Relaxed crystal structures

Au2Al3 (P-3m1), relaxed in r2SCAN:
{"group": "P-3m1", "cell": {"a": 4.292, "c": 5.524}, "sites": [["Au", "2d", "1/3", "2/3", 0.2073], ["Al", "1a", 0, 0, 0], ["Al", "2d", "1/3", "2/3", 0.6666]]}

V3Au2 (I4/mmm), relaxed in r2SCAN:
{"group": "I4/mmm", "cell": {"a": 3.118, "c": 15.631}, "sites": [["V", "2a", 0, 0, 0], ["V", "4e", 0, 0, 0.4123], ["Au", "4e", 0, 0, 0.1898]]}

Au2Cd3 (I4/mmm), relaxed in r2SCAN:
{"group": "I4/mmm", "cell": {"a": 3.581, "c": 15.049}, "sites": [["Cd", "2a", 0, 0, 0], ["Cd", "4e", 0, 0, 0.1967], ["Au", "4e", 0, 0, 0.3992]]}

Mg3Au2 (I4/mmm), relaxed in r2SCAN:
{"group": "I4/mmm", "cell": {"a": 3.39, "c": 15.762}, "sites": [["Mg", "2a", 0, 0, 0], ["Mg", "4e", 0, 0, 0.1901], ["Au", "4e", 0, 0, 0.3978]]}

Ir3Au2 (R-3m), relaxed in r2SCAN:
{"group": "R-3m", "cell": {"a": 2.78, "c": 34.562}, "sites": [["Ir", "3a", 0, 0, 0], ["Ir", "6c", 0, 0, 0.1969], ["Au", "6c", 0, 0, 0.4012]]}
